Relaxed structures: Immm Ti3B4(001) on R-3m Ti8C5(01-15)

6 cells of Ti3B4(001) on 1 of Ti8C5(01-15), with [100] along [2-1-10]; the film is strained by +3.6% and +0.8% in the plane and −0.9% along its normal. The learned potential PET-MAD placed the film on the substrate, for up to three pairs of terminations. DFT then relaxed up to 6 Å on each side of the interface, with the rest of the substrate held and the rest of the film rigid, and the same atoms of each slab alone.

The interface (48 B, 25 C and 76 Ti atoms), relaxed in r2SCAN+rVV10:
149
Lattice="6.117 0 0 3.0585 10.1181 0 0 0 40.32" pbc="T T F"
Ti 1.491 4.391 7.377
Ti 4.62 4.39 7.376
C 3.056 5.665 7.819
C 6.114 5.713 7.841
Ti 3.056 2.006 8.642
Ti 6.116 2.04 8.563
Ti 4.521 6.955 8.596
Ti 7.711 6.955 8.599
C 1.53 3.327 9.146
C 4.585 3.326 9.146
C 3.059 8.383 9.073
Ti 6.116 4.632 9.846
Ti 3.057 4.654 9.762
Ti 4.533 9.702 9.88
Ti 7.698 9.702 9.877
C 3.058 0.985 10.397
C 6.115 0.977 10.402
Ti 1.474 2.354 11.025
Ti 4.64 2.353 11.025
Ti 3.057 7.477 11.153
Ti 6.116 7.471 11.166
C 4.583 8.804 11.739
C 7.649 8.804 11.738
C 6.117 3.735 11.751
Ti 6.115 0.021 12.31
Ti 6.117 10.101 12.351
Ti 4.632 5.13 12.463
Ti 7.6 5.13 12.463
C 3.058 6.497 13.031
C 6.117 6.497 13.031
Ti 4.628 7.862 13.613
Ti 7.606 7.862 13.613
Ti 3.058 2.851 13.747
Ti 6.117 2.883 13.708
C 1.529 4.186 14.324
C 4.588 4.186 14.324
C 6.117 9.245 14.324
Ti 3.058 5.48 14.927
Ti 6.117 5.528 14.891
Ti 1.579 0.53 15.042
Ti 4.538 0.53 15.041
C 3.058 1.889 15.614
C 6.117 1.871 15.606
Ti 1.554 3.242 16.19
Ti 4.561 3.243 16.189
Ti 6.117 8.45 16.279
Ti 3.058 8.464 16.324
C 3.058 4.588 16.89
C 4.575 9.766 16.996
C 7.659 9.766 16.996
Ti 3.058 0.964 17.523
Ti 6.116 1.009 17.494
Ti 4.545 5.967 17.497
Ti 7.689 5.968 17.496
C 3.058 7.391 18.048
C 6.117 7.353 18.057
Ti 3.059 3.686 18.836
Ti 4.577 8.664 18.791
Ti 7.656 8.664 18.791
Ti 6.118 3.554 19.133
C 4.596 4.95 19.387
C 1.522 4.951 19.387
Ti 6.117 6.338 19.818
Ti 3.058 6.373 19.855
C 3.058 9.302 20.504
Ti 1.516 1.097 21.248
Ti 4.599 1.098 21.249
Ti 1.546 4.582 21.456
Ti 4.571 4.581 21.457
Ti 4.602 7.961 21.543
Ti 7.631 7.961 21.542
B 6.117 2.85 22.014
B 3.057 2.862 22.091
B 3.058 9.609 22.105
B 3.058 6.263 22.213
B 6.117 6.256 22.206
B 6.116 9.655 22.212
B 1.525 2.828 22.96
B 4.59 2.827 22.96
B 4.586 9.669 23.048
B 7.647 9.668 23.048
B 4.59 6.244 23.104
B 7.644 6.243 23.105
Ti 3.058 1.213 23.882
Ti 6.116 1.208 23.865
Ti 3.059 4.542 23.931
Ti 6.116 4.542 23.927
Ti 3.058 7.94 23.959
Ti 6.116 7.942 23.96
B 1.523 2.86 24.764
B 4.593 2.86 24.764
B 4.588 6.244 24.839
B 7.645 6.244 24.838
B 4.578 9.649 24.803
B 7.655 9.649 24.802
B 3.058 2.865 25.694
B 6.117 2.867 25.698
B 3.058 9.639 25.729
B 6.116 9.64 25.718
B 3.057 6.242 25.751
B 6.116 6.244 25.751
Ti 1.528 1.191 26.428
Ti 4.587 1.191 26.428
Ti 1.528 4.564 26.428
Ti 4.587 4.564 26.428
Ti 4.587 7.937 26.428
Ti 7.645 7.937 26.428
Ti 3.058 2.878 28.217
Ti 6.116 2.878 28.217
Ti 3.058 6.25 28.217
Ti 6.116 6.25 28.217
Ti 3.058 9.623 28.217
Ti 6.116 9.623 28.217
B 1.527 1.193 28.898
B 4.586 1.193 28.898
B 1.527 4.565 28.898
B 4.586 4.565 28.898
B 4.586 7.938 28.898
B 7.644 7.938 28.898
B 3.057 1.192 29.81
B 6.115 1.192 29.81
B 3.057 4.564 29.81
B 6.115 4.564 29.81
B 3.057 7.937 29.81
B 6.115 7.937 29.81
Ti 1.526 2.878 30.709
Ti 4.585 2.878 30.709
Ti 4.585 6.251 30.709
Ti 7.643 6.251 30.709
Ti 4.585 9.623 30.709
Ti 7.643 9.623 30.709
B 3.056 1.192 31.568
B 6.114 1.192 31.568
B 3.056 4.565 31.568
B 6.114 4.565 31.568
B 3.056 7.938 31.568
B 6.115 7.938 31.568
B 1.527 1.193 32.496
B 4.585 1.193 32.496
B 1.527 4.565 32.496
B 4.585 4.565 32.496
B 4.585 7.938 32.496
B 7.644 7.938 32.496
Ti 3.056 2.881 33.111
Ti 6.115 2.881 33.111
Ti 3.056 6.253 33.111
Ti 6.115 6.253 33.111
Ti 3.056 9.626 33.111
Ti 6.114 9.626 33.111

The strained slab of Immm Ti3B4(001) alone (48 B and 36 Ti atoms), relaxed in r2SCAN+rVV10:
84
Lattice="6.117 0 0 3.0585 10.1181 0 0 0 25.6" pbc="T T F"
Ti 1.526 1.278 6.984
Ti 4.585 1.278 6.984
Ti 1.526 4.651 6.984
Ti 4.585 4.651 6.984
Ti 4.585 8.024 6.984
Ti 7.643 8.024 6.984
B 3.056 2.965 7.633
B 6.114 2.965 7.633
B 3.056 6.337 7.633
B 6.114 6.337 7.633
B 3.056 9.71 7.633
B 6.114 9.71 7.633
B 1.526 2.965 8.534
B 4.585 2.965 8.534
B 4.585 6.337 8.534
B 7.643 6.337 8.534
B 4.585 9.71 8.534
B 7.643 9.71 8.534
Ti 3.056 1.278 9.406
Ti 6.114 1.278 9.406
Ti 3.056 4.651 9.406
Ti 6.114 4.651 9.406
Ti 3.056 8.024 9.406
Ti 6.114 8.024 9.406
B 1.526 2.964 10.304
B 4.585 2.964 10.304
B 4.585 6.337 10.304
B 7.643 6.337 10.304
B 4.585 9.71 10.304
B 7.643 9.71 10.304
B 3.056 2.965 11.223
B 6.114 2.965 11.223
B 3.056 6.337 11.223
B 6.114 6.337 11.223
B 3.056 9.71 11.223
B 6.114 9.71 11.223
Ti 1.526 1.278 11.906
Ti 4.585 1.278 11.906
Ti 1.526 4.651 11.906
Ti 4.585 4.651 11.906
Ti 4.585 8.024 11.906
Ti 7.643 8.024 11.906
Ti 3.056 2.965 13.695
Ti 6.114 2.965 13.695
Ti 3.056 6.337 13.695
Ti 6.114 6.337 13.695
Ti 3.056 9.71 13.695
Ti 6.114 9.71 13.695
B 1.525 1.28 14.377
B 4.584 1.28 14.377
B 1.525 4.652 14.377
B 4.584 4.652 14.377
B 4.584 8.025 14.377
B 7.642 8.025 14.377
B 3.054 1.279 15.288
B 6.113 1.279 15.288
B 3.054 4.651 15.288
B 6.113 4.651 15.288
B 3.054 8.024 15.288
B 6.113 8.024 15.288
Ti 1.524 2.965 16.187
Ti 4.583 2.965 16.187
Ti 4.582 6.338 16.187
Ti 7.641 6.338 16.187
Ti 4.583 9.71 16.187
Ti 7.641 9.71 16.187
B 3.054 1.279 17.046
B 6.112 1.279 17.046
B 3.054 4.652 17.046
B 6.112 4.652 17.046
B 3.054 8.025 17.046
B 6.112 8.025 17.046
B 1.525 1.28 17.974
B 4.583 1.28 17.974
B 1.525 4.652 17.974
B 4.583 4.652 17.974
B 4.583 8.025 17.974
B 7.642 8.025 17.974
Ti 3.054 2.968 18.59
Ti 6.112 2.968 18.59
Ti 3.054 6.34 18.59
Ti 6.112 6.34 18.59
Ti 3.054 9.713 18.59
Ti 6.112 9.713 18.59

The interface (48 B, 25 C and 76 Ti atoms), relaxed in r2SCAN+rVV10:
149
Lattice="6.117 0 0 3.0585 10.1181 0 0 0 40.32" pbc="T T F"
Ti 6.115 6.628 7.446
Ti 3.055 6.654 7.392
C 4.587 7.982 7.839
C 7.642 7.984 7.837
C 3.06 2.905 7.999
Ti 6.114 9.231 8.531
Ti 1.614 4.21 8.585
Ti 4.498 4.211 8.588
Ti 3.055 9.161 8.656
C 3.056 5.593 9.19
C 6.117 5.591 9.162
Ti 3.059 1.977 9.79
Ti 4.543 6.942 9.837
Ti 7.686 6.941 9.838
Ti 6.116 1.929 9.902
C 1.529 3.27 10.449
C 4.587 3.271 10.449
C 3.058 8.332 10.492
Ti 3.057 4.617 11.067
Ti 6.117 4.573 11.068
Ti 4.548 9.754 11.175
Ti 7.683 9.754 11.173
C 3.058 0.996 11.757
C 6.117 1.002 11.752
Ti 1.488 2.358 12.334
Ti 4.627 2.358 12.334
Ti 3.059 7.511 12.441
Ti 6.117 7.473 12.476
C 6.117 3.75 13.044
C 4.588 8.809 13.044
C 7.646 8.809 13.044
Ti 6.117 0.026 13.621
Ti 6.117 10.112 13.66
Ti 4.628 5.133 13.755
Ti 7.606 5.133 13.755
C 3.058 6.497 14.337
C 6.117 6.497 14.337
Ti 4.627 7.866 14.889
Ti 7.608 7.866 14.889
Ti 6.117 2.926 15.039
Ti 3.059 2.908 15.083
C 6.117 9.271 15.564
C 1.536 4.224 15.687
C 4.582 4.225 15.687
Ti 6.117 5.546 16.248
Ti 1.58 0.56 16.255
Ti 4.537 0.561 16.255
Ti 3.058 5.529 16.273
C 3.058 1.904 16.923
C 6.117 1.892 16.935
Ti 6.118 8.319 17.439
Ti 3.06 8.275 17.5
Ti 1.575 3.255 17.557
Ti 4.541 3.255 17.557
C 4.57 9.646 18.033
C 7.664 9.646 18.032
Ti 3.057 0.793 18.721
Ti 6.117 0.815 18.673
C 3.06 4.351 18.681
Ti 4.536 5.807 19.257
Ti 7.7 5.807 19.257
C 6.119 7.235 19.36
C 3.059 7.287 19.37
Ti 4.61 8.649 19.81
Ti 7.626 8.65 19.81
Ti 3.062 3.687 21.183
Ti 6.118 3.649 21.299
Ti 3.06 0.289 21.503
Ti 6.119 0.296 21.493
Ti 3.06 7.047 21.487
Ti 6.118 7.035 21.478
B 4.589 5.331 22.038
B 7.648 5.332 22.037
B 1.534 2.024 22.174
B 4.587 2.025 22.175
B 4.59 8.726 22.194
B 7.648 8.726 22.194
B 3.061 2.042 23.019
B 6.119 2.036 23.024
B 3.06 5.308 22.971
B 6.118 5.306 22.975
B 3.061 8.731 23.089
B 6.119 8.727 23.092
Ti 1.533 0.316 23.922
Ti 4.587 0.316 23.922
Ti 1.536 3.682 23.874
Ti 4.586 3.682 23.875
Ti 4.59 7.026 23.932
Ti 7.648 7.025 23.932
B 3.06 2.012 24.793
B 6.119 2.009 24.796
B 3.06 5.337 24.764
B 6.119 5.338 24.765
B 3.061 8.733 24.827
B 6.119 8.731 24.828
B 1.532 2 25.715
B 4.589 2 25.715
B 4.59 5.344 25.692
B 7.649 5.344 25.692
B 4.589 8.73 25.739
B 7.648 8.73 25.739
Ti 3.06 0.3 26.419
Ti 6.119 0.3 26.419
Ti 3.06 3.673 26.419
Ti 6.119 3.673 26.419
Ti 3.06 7.046 26.419
Ti 6.119 7.046 26.419
Ti 1.531 1.987 28.208
Ti 4.59 1.987 28.208
Ti 4.59 5.359 28.208
Ti 7.648 5.359 28.208
Ti 4.59 8.732 28.208
Ti 7.648 8.732 28.208
B 3.059 0.302 28.89
B 6.118 0.302 28.89
B 3.059 3.674 28.89
B 6.118 3.674 28.89
B 3.059 7.047 28.89
B 6.118 7.047 28.89
B 1.53 0.301 29.802
B 4.588 0.301 29.802
B 1.53 3.674 29.802
B 4.588 3.674 29.802
B 4.588 7.046 29.802
B 7.647 7.046 29.802
Ti 3.058 1.987 30.7
Ti 6.117 1.987 30.7
Ti 3.058 5.36 30.7
Ti 6.117 5.36 30.7
Ti 3.058 8.732 30.7
Ti 6.117 8.732 30.7
B 1.529 0.301 31.56
B 4.588 0.301 31.56
B 1.529 3.674 31.56
B 4.588 3.674 31.56
B 4.588 7.047 31.56
B 7.646 7.047 31.56
B 3.059 0.302 32.488
B 6.117 0.302 32.488
B 3.059 3.674 32.488
B 6.117 3.674 32.488
B 3.059 7.047 32.488
B 6.117 7.047 32.488
Ti 1.529 1.99 33.103
Ti 4.588 1.99 33.103
Ti 4.588 5.363 33.103
Ti 7.646 5.363 33.103
Ti 4.588 8.735 33.103
Ti 7.646 8.735 33.103
